Relaxed structures: R-3m PdCoO2(0001) on Fm-3m NdTe(100)

15 cells of PdCoO2(0001) on 5 of NdTe(100), with [5-720] along [01-3]; the film is strained by +0.6% and −3.2% in the plane and +0.7% along its normal. The learned potential PET-MAD placed the film on the substrate, for up to three pairs of terminations. DFT then relaxed up to 6 Å on each side of the interface, with the rest of the substrate held and the rest of the film rigid, and the same atoms of each slab alone.

The interface (30 Co, 20 Nd, 60 O, 30 Pd and 20 Te atoms), relaxed in r2SCAN+rVV10:
160
Lattice="4.4823 8.9645 0 -8.9645 4.4823 0 0 0 38.4" pbc="T T F"
Te -8.961 4.481 7.675
Te -4.478 4.481 7.675
Te 0.004 4.481 7.675
Te -4.478 8.964 7.675
Te 0.004 8.964 7.675
Nd -2.237 2.242 8.129
Nd -6.719 6.724 8.129
Nd -2.237 6.724 8.129
Nd 2.246 6.724 8.129
Nd -2.237 11.206 8.129
Nd -4.482 4.479 11.042
Nd 0 4.479 11.042
Nd -4.482 8.961 11.042
Nd 0 8.961 11.042
Nd -4.482 13.443 11.042
Te -2.24 2.238 11.222
Te -6.722 6.72 11.222
Te -2.24 6.72 11.222
Te 2.242 6.72 11.222
Te -2.24 11.202 11.222
Te -0.001 0 14.322
Te -4.478 4.484 14.325
Te -0.002 4.484 14.294
Te -4.471 8.962 14.318
Te 0.005 8.963 14.334
Nd -6.721 6.728 14.382
Nd -2.238 11.209 14.39
Nd -2.239 2.243 14.461
Nd -2.239 6.723 14.511
Nd 2.25 6.714 14.451
Te -2.167 2.343 17.55
Te 2.197 6.536 17.526
Te -6.765 6.781 17.456
Te -2.29 11.284 17.513
Te -2.146 6.689 17.591
Nd -4.737 4.832 18.906
Nd -4.319 8.761 18.862
Nd 0.2 4.273 18.984
Nd 0.048 9.606 18.968
Nd -4.717 12.925 18.992
O -4.585 6.804 20.527
O -6.363 4.707 20.6
O -2.806 8.893 20.631
O -3.719 11.608 20.635
O -0.107 0.883 20.714
O -1.018 3.539 20.743
O -3.672 4.094 20.702
O 0.774 5.62 20.727
O -7.344 7.484 20.662
O 2.628 7.754 20.672
O -0.101 8.28 20.736
O -5.482 9.496 20.679
O 1.638 10.352 20.71
O -0.953 10.945 20.661
O -1.882 6.18 20.752
Co -6.116 6.325 21.629
Co 0.175 2.447 21.733
Co -2.526 3.002 21.715
Co -5.209 3.601 21.695
Co -7.877 4.225 21.695
Co 1.967 4.522 21.718
Co -3.403 5.709 21.688
Co 1.092 7.205 21.709
Co -1.63 7.772 21.697
Co -4.308 8.387 21.712
Co 2.86 9.305 21.728
Co -2.518 10.481 21.659
Co -5.197 11.1 21.7
Co -0.737 5.128 21.763
Co 0.17 9.878 21.776
O -4.958 5.214 22.628
O -2.236 12.062 22.643
O -1.347 1.926 22.693
O -4.037 2.519 22.69
O 0.473 4.016 22.703
O -2.263 4.604 22.692
O -7.583 5.813 22.653
O 2.27 6.114 22.678
O -0.429 6.723 22.689
O -3.141 7.284 22.661
O -5.818 7.878 22.651
O 4.07 8.205 22.671
O 1.369 8.774 22.7
O -1.38 9.389 22.673
O -4.019 9.977 22.653
Pd -1.337 1.927 24.682
Pd -4.026 2.519 24.681
Pd 0.47 4.013 24.684
Pd -2.24 4.611 24.68
Pd -4.933 5.208 24.654
Pd -7.598 5.808 24.666
Pd 2.263 6.112 24.676
Pd -0.432 6.711 24.68
Pd -3.128 7.29 24.669
Pd -5.812 7.89 24.665
Pd 4.061 8.2 24.673
Pd 1.365 8.786 24.686
Pd -1.349 9.393 24.673
Pd -4.02 9.982 24.666
Pd -2.229 12.075 24.663
O -1.327 1.922 26.666
O -4.016 2.52 26.666
O 0.466 4.014 26.666
O -2.224 4.612 26.666
O -4.913 5.209 26.666
O -7.602 5.807 26.666
O 2.259 6.106 26.666
O -0.431 6.704 26.666
O -3.12 7.301 26.666
O -5.809 7.899 26.666
O 4.052 8.198 26.666
O 1.362 8.795 26.666
O -1.327 9.393 26.666
O -4.016 9.991 26.666
O -2.223 12.082 26.666
Co -0.151 0.82 27.638
Co -1.047 3.51 27.638
Co -3.737 4.107 27.638
Co -6.426 4.705 27.638
Co 0.745 5.601 27.638
Co -1.944 6.199 27.638
Co -4.633 6.797 27.638
Co -7.323 7.394 27.638
Co 2.538 7.693 27.638
Co -0.151 8.291 27.638
Co -2.84 8.888 27.638
Co -5.53 9.486 27.638
Co 1.642 10.383 27.638
Co -1.047 10.98 27.638
Co -3.737 11.578 27.638
O 0.131 2.408 28.592
O -2.558 3.006 28.592
O -5.247 3.603 28.592
O -7.937 4.201 28.592
O 1.924 4.5 28.592
O -0.765 5.097 28.592
O -3.454 5.695 28.592
O -6.144 6.293 28.592
O 1.028 7.189 28.592
O -1.662 7.787 28.592
O -4.351 8.384 28.592
O 2.821 9.281 28.592
O 0.131 9.879 28.592
O -2.558 10.476 28.592
O -5.247 11.074 28.592
Pd 0.15 2.422 30.666
Pd -2.539 3.02 30.666
Pd -5.228 3.618 30.666
Pd -7.918 4.215 30.666
Pd 1.943 4.514 30.666
Pd -0.746 5.112 30.666
Pd -3.435 5.709 30.666
Pd -6.125 6.307 30.666
Pd 1.047 7.203 30.666
Pd -1.642 7.801 30.666
Pd -4.332 8.399 30.666
Pd 2.84 9.295 30.666
Pd 0.151 9.893 30.666
Pd -2.539 10.49 30.666
Pd -5.228 11.088 30.666

The strained slab of R-3m PdCoO2(0001) alone (30 Co, 60 O and 30 Pd atoms), relaxed in r2SCAN+rVV10:
120
Lattice="4.4823 8.9645 0 -8.9645 4.4823 0 0 0 23.04" pbc="T T F"
O -0.11 0.833 6.564
O -2.799 1.431 6.565
O -1.006 3.523 6.565
O -3.695 4.12 6.564
O -6.385 4.718 6.564
O 0.787 5.614 6.564
O -1.903 6.212 6.564
O -4.591 6.81 6.565
O -7.281 7.407 6.564
O 2.58 7.706 6.564
O -0.109 8.304 6.565
O -2.798 8.901 6.565
O -5.488 9.499 6.564
O -1.006 10.993 6.564
O -3.695 11.591 6.564
Co 0.177 2.423 7.458
Co -2.513 3.021 7.458
Co -5.202 3.618 7.458
Co -7.891 4.216 7.458
Co 1.97 4.514 7.458
Co -0.72 5.112 7.458
Co -3.409 5.71 7.458
Co -6.098 6.308 7.458
Co 1.073 7.204 7.457
Co -1.616 7.801 7.458
Co -4.305 8.399 7.458
Co 2.866 9.296 7.458
Co 0.177 9.894 7.458
Co -2.513 10.491 7.458
Co -5.202 11.088 7.458
O -1.335 1.919 8.461
O -4.024 2.517 8.461
O 0.457 4.011 8.461
O -2.231 4.608 8.461
O -4.921 5.206 8.461
O -7.61 5.803 8.461
O 2.251 6.102 8.461
O -0.438 6.7 8.461
O -3.128 7.297 8.461
O -5.817 7.895 8.461
O 4.043 8.194 8.461
O 1.354 8.791 8.461
O -1.335 9.389 8.461
O -4.024 9.987 8.461
O -2.232 12.079 8.461
Pd -1.329 1.92 10.44
Pd -4.019 2.518 10.44
Pd 0.464 4.012 10.44
Pd -2.226 4.609 10.44
Pd -4.915 5.207 10.44
Pd -7.604 5.804 10.44
Pd 2.256 6.103 10.44
Pd -0.433 6.701 10.44
Pd -3.122 7.299 10.44
Pd -5.812 7.896 10.44
Pd 4.049 8.195 10.44
Pd 1.36 8.793 10.44
Pd -1.329 9.39 10.44
Pd -4.019 9.988 10.44
Pd -2.226 12.08 10.44
O -1.326 1.92 12.442
O -4.016 2.517 12.442
O 0.466 4.011 12.442
O -2.223 4.609 12.442
O -4.912 5.207 12.442
O -7.602 5.804 12.442
O 2.259 6.103 12.442
O -0.43 6.701 12.442
O -3.119 7.298 12.442
O -5.809 7.896 12.442
O 4.052 8.195 12.442
O 1.363 8.793 12.442
O -1.326 9.39 12.442
O -4.016 9.988 12.442
O -2.223 12.08 12.442
Co -0.15 0.818 13.415
Co -1.047 3.507 13.415
Co -3.736 4.105 13.415
Co -6.426 4.702 13.415
Co 0.746 5.599 13.415
Co -1.943 6.196 13.415
Co -4.633 6.794 13.415
Co -7.322 7.392 13.415
Co 2.539 7.691 13.415
Co -0.15 8.288 13.415
Co -2.84 8.886 13.415
Co -5.529 9.483 13.415
Co 1.642 10.38 13.415
Co -1.047 10.977 13.415
Co -3.736 11.575 13.415
O 0.132 2.405 14.368
O -2.558 3.003 14.368
O -5.247 3.601 14.368
O -7.936 4.198 14.368
O 1.925 4.497 14.368
O -0.765 5.095 14.368
O -3.454 5.692 14.368
O -6.143 6.29 14.368
O 1.028 7.187 14.368
O -1.661 7.784 14.368
O -4.35 8.382 14.368
O 2.821 9.278 14.368
O 0.132 9.876 14.368
O -2.558 10.474 14.368
O -5.247 11.071 14.368
Pd 0.151 2.42 16.443
Pd -2.538 3.017 16.443
Pd -5.228 3.615 16.443
Pd -7.917 4.213 16.443
Pd 1.944 4.511 16.443
Pd -0.745 5.109 16.443
Pd -3.435 5.707 16.443
Pd -6.124 6.304 16.443
Pd 1.048 7.201 16.443
Pd -1.642 7.798 16.443
Pd -4.331 8.396 16.443
Pd 2.84 9.293 16.443
Pd 0.151 9.89 16.443
Pd -2.538 10.488 16.443
Pd -5.228 11.085 16.443

The interface (30 Co, 20 Nd, 60 O, 30 Pd and 20 Te atoms), relaxed in r2SCAN+rVV10:
160
Lattice="4.4823 8.9645 0 -8.9645 4.4823 0 0 0 35.84" pbc="T T F"
Te -8.961 4.481 6.788
Te -4.478 4.481 6.788
Te 0.004 4.481 6.788
Te -4.478 8.964 6.788
Te 0.004 8.964 6.788
Nd -2.237 2.242 7.242
Nd -6.719 6.724 7.242
Nd -2.237 6.724 7.242
Nd 2.246 6.724 7.242
Nd -2.237 11.206 7.242
Nd -4.482 4.479 10.155
Nd 0 4.479 10.155
Nd -4.482 8.961 10.155
Nd 0 8.961 10.155
Nd -4.482 13.443 10.155
Te -2.24 2.238 10.335
Te -6.722 6.72 10.335
Te -2.24 6.72 10.335
Te 2.242 6.72 10.335
Te -2.24 11.202 10.335
Te -4.478 4.452 13.416
Te 0.005 4.453 13.402
Te -4.472 8.924 13.417
Te 0 8.935 13.405
Te -4.475 13.414 13.406
Nd -2.231 2.211 13.453
Nd 2.244 6.686 13.46
Nd -2.238 11.172 13.55
Nd -6.71 6.683 13.574
Nd -2.235 6.688 13.592
Te -2.242 2.13 16.564
Te 2.218 6.69 16.568
Nd 0.104 4.273 16.722
Nd -4.472 4.409 16.729
Te -6.625 6.639 16.721
Te -2.239 6.618 16.747
Nd -0.086 8.897 16.727
Nd -4.472 8.961 16.74
Te -2.232 11.176 16.676
Nd -4.413 13.384 16.73
Pd 0.743 1.946 18.942
Pd -6.442 8.52 18.94
Pd -4.598 3.038 19.011
Pd -7.27 3.667 18.973
Pd -2.848 5.199 18.994
Pd -5.565 5.819 19.028
Pd -1.031 7.319 19.014
Pd -3.701 7.824 19.033
Pd -1.941 9.968 18.987
Pd -4.623 10.606 18.976
Pd -1.916 2.516 19.064
Pd 1.691 6.716 19.062
Pd 3.419 8.803 19.061
Pd 0.827 9.416 19.077
Pd -0.209 4.74 19.152
O 0.771 1.887 21.144
O -7.297 3.686 21.139
O -5.485 5.76 21.149
O -6.393 8.468 21.145
O -1.903 9.943 21.14
O -1.903 2.492 21.156
O -4.595 3.085 21.177
O -0.106 4.564 21.239
O -2.806 5.163 21.159
O 1.669 6.674 21.152
O -1.001 7.273 21.165
O -3.71 7.871 21.171
O 3.477 8.764 21.199
O 0.774 9.354 21.21
O -4.601 10.548 21.157
Co -0.721 1.385 22.142
Co -4.317 4.668 22.141
Co -7.007 5.263 22.12
Co -2.525 6.762 22.134
Co -5.213 7.361 22.129
Co -3.423 9.451 22.132
Co -6.106 10.044 22.127
Co -1.629 11.542 22.124
Co -4.311 12.141 22.14
Co -3.42 1.985 22.15
Co 1.071 3.468 22.151
Co -1.629 4.07 22.158
Co 0.17 6.168 22.158
Co 1.959 8.255 22.158
Co -0.734 8.853 22.15
O -0.445 2.968 23.126
O -3.145 3.571 23.123
O -5.835 4.164 23.11
O -8.51 4.767 23.115
O 1.354 5.062 23.124
O -1.349 5.664 23.122
O -4.037 6.261 23.113
O -6.716 6.841 23.111
O 3.143 7.146 23.118
O 0.444 7.756 23.127
O -2.25 8.348 23.116
O -4.936 8.949 23.111
O 2.247 9.845 23.125
O -0.455 10.448 23.118
O -3.135 11.035 23.11
Pd -0.444 2.974 25.113
Pd -3.133 3.571 25.113
Pd -5.822 4.169 25.113
Pd -8.511 4.767 25.113
Pd 1.349 5.066 25.113
Pd -1.34 5.663 25.113
Pd -4.029 6.261 25.113
Pd -6.719 6.859 25.113
Pd 3.142 7.157 25.113
Pd 0.453 7.755 25.113
Pd -2.236 8.352 25.113
Pd -4.926 8.95 25.113
Pd 2.246 9.847 25.113
Pd -0.443 10.444 25.113
Pd -3.133 11.042 25.113
O -0.437 2.979 27.075
O -3.126 3.576 27.075
O -5.815 4.174 27.075
O -8.505 4.772 27.075
O 1.356 5.071 27.075
O -1.333 5.668 27.075
O -4.022 6.266 27.075
O -6.712 6.863 27.075
O 3.149 7.162 27.075
O 0.46 7.76 27.075
O -2.23 8.357 27.075
O -4.919 8.955 27.075
O 2.253 9.852 27.075
O -0.437 10.449 27.075
O -3.126 11.047 27.075
Co 0.74 1.877 28.078
Co -1.95 2.475 28.078
Co -4.639 3.073 28.078
Co -7.328 3.67 28.078
Co -0.157 4.567 28.078
Co -2.846 5.165 28.078
Co -5.536 5.762 28.078
Co 1.636 6.659 28.078
Co -1.053 7.256 28.078
Co -3.743 7.854 28.078
Co -6.432 8.451 28.078
Co 3.429 8.75 28.078
Co 0.74 9.348 28.078
Co -1.95 9.946 28.078
Co -4.639 10.543 28.078
O -0.767 1.375 28.961
O -3.456 1.973 28.961
O 1.026 3.467 28.961
O -1.663 4.065 28.961
O -4.353 4.662 28.961
O -7.042 5.26 28.961
O 0.13 6.157 28.961
O -2.56 6.754 28.961
O -5.249 7.352 28.961
O 1.922 8.248 28.961
O -0.767 8.846 28.961
O -3.456 9.444 28.961
O -6.146 10.041 28.961
O -1.663 11.535 28.961
O -4.353 12.133 28.961

The strained slab of R-3m PdCoO2(0001) alone (30 Co, 60 O and 30 Pd atoms), relaxed in r2SCAN+rVV10:
120
Lattice="4.4823 8.9645 0 -8.9645 4.4823 0 0 0 23.04" pbc="T T F"
Pd 0.775 1.87 6.586
Pd -1.914 2.468 6.586
Pd -4.604 3.066 6.586
Pd -7.293 3.663 6.586
Pd -0.121 4.56 6.586
Pd -2.811 5.157 6.586
Pd -5.5 5.755 6.586
Pd 1.672 6.652 6.586
Pd -1.018 7.249 6.586
Pd -3.707 7.847 6.586
Pd -6.396 8.444 6.586
Pd 3.465 8.743 6.586
Pd 0.775 9.341 6.586
Pd -1.914 9.939 6.586
Pd -4.604 10.536 6.586
O 0.783 1.87 8.641
O -1.906 2.468 8.641
O -4.595 3.065 8.641
O -7.285 3.663 8.641
O -0.113 4.559 8.641
O -2.803 5.157 8.641
O -5.492 5.755 8.641
O 1.68 6.651 8.641
O -1.01 7.249 8.641
O -3.699 7.846 8.641
O -6.388 8.444 8.641
O 3.473 8.743 8.641
O 0.783 9.341 8.641
O -1.906 9.938 8.641
O -4.595 10.536 8.641
Co -0.728 1.366 9.613
Co -3.417 1.964 9.613
Co 1.065 3.458 9.613
Co -1.625 4.056 9.613
Co -4.314 4.653 9.613
Co -7.003 5.251 9.613
Co 0.168 6.147 9.613
Co -2.521 6.745 9.613
Co -5.21 7.343 9.613
Co 1.961 8.239 9.613
Co -0.728 8.837 9.613
Co -3.417 9.434 9.613
Co -6.107 10.032 9.613
Co -1.624 11.526 9.613
Co -4.314 12.124 9.613
O -0.447 2.954 10.591
O -3.136 3.552 10.591
O -5.826 4.149 10.591
O -8.515 4.747 10.591
O 1.346 5.046 10.591
O -1.343 5.644 10.591
O -4.033 6.241 10.591
O -6.722 6.839 10.591
O 3.139 7.138 10.591
O 0.45 7.735 10.591
O -2.24 8.333 10.591
O -4.929 8.931 10.591
O 2.243 9.827 10.591
O -0.447 10.425 10.591
O -3.136 11.022 10.591
Pd -0.443 2.955 12.594
Pd -3.132 3.553 12.594
Pd -5.822 4.151 12.594
Pd -8.511 4.748 12.594
Pd 1.35 5.047 12.594
Pd -1.34 5.645 12.594
Pd -4.029 6.242 12.594
Pd -6.718 6.84 12.594
Pd 3.143 7.139 12.594
Pd 0.453 7.737 12.594
Pd -2.236 8.334 12.594
Pd -4.925 8.932 12.594
Pd 2.246 9.828 12.594
Pd -0.443 10.426 12.594
Pd -3.132 11.024 12.594
O -0.436 2.961 14.556
O -3.126 3.558 14.556
O -5.815 4.156 14.556
O -8.504 4.753 14.556
O 1.357 5.052 14.556
O -1.333 5.65 14.556
O -4.022 6.247 14.556
O -6.711 6.845 14.556
O 3.15 7.144 14.556
O 0.46 7.742 14.556
O -2.229 8.339 14.556
O -4.918 8.937 14.556
O 2.253 9.833 14.556
O -0.436 10.431 14.556
O -3.126 11.029 14.556
Co 0.74 1.859 15.559
Co -1.949 2.457 15.559
Co -4.639 3.054 15.559
Co -0.156 4.549 15.559
Co -2.846 5.146 15.559
Co -5.535 5.744 15.559
Co 1.636 6.64 15.559
Co -1.053 7.238 15.559
Co -3.742 7.836 15.559
Co -6.432 8.433 15.559
Co 3.429 8.732 15.559
Co 0.74 9.33 15.559
Co -1.949 9.927 15.559
Co -4.639 10.525 15.559
Co -2.846 12.617 15.559
O -0.767 1.357 16.442
O -3.456 1.955 16.442
O 1.026 3.449 16.442
O -1.663 4.047 16.442
O -4.352 4.644 16.442
O -7.042 5.242 16.442
O 0.13 6.138 16.442
O -2.559 6.736 16.442
O -5.249 7.334 16.442
O 1.923 8.23 16.442
O -0.767 8.828 16.442
O -3.456 9.425 16.442
O -6.145 10.023 16.442
O -1.663 11.517 16.442
O -4.352 12.115 16.442
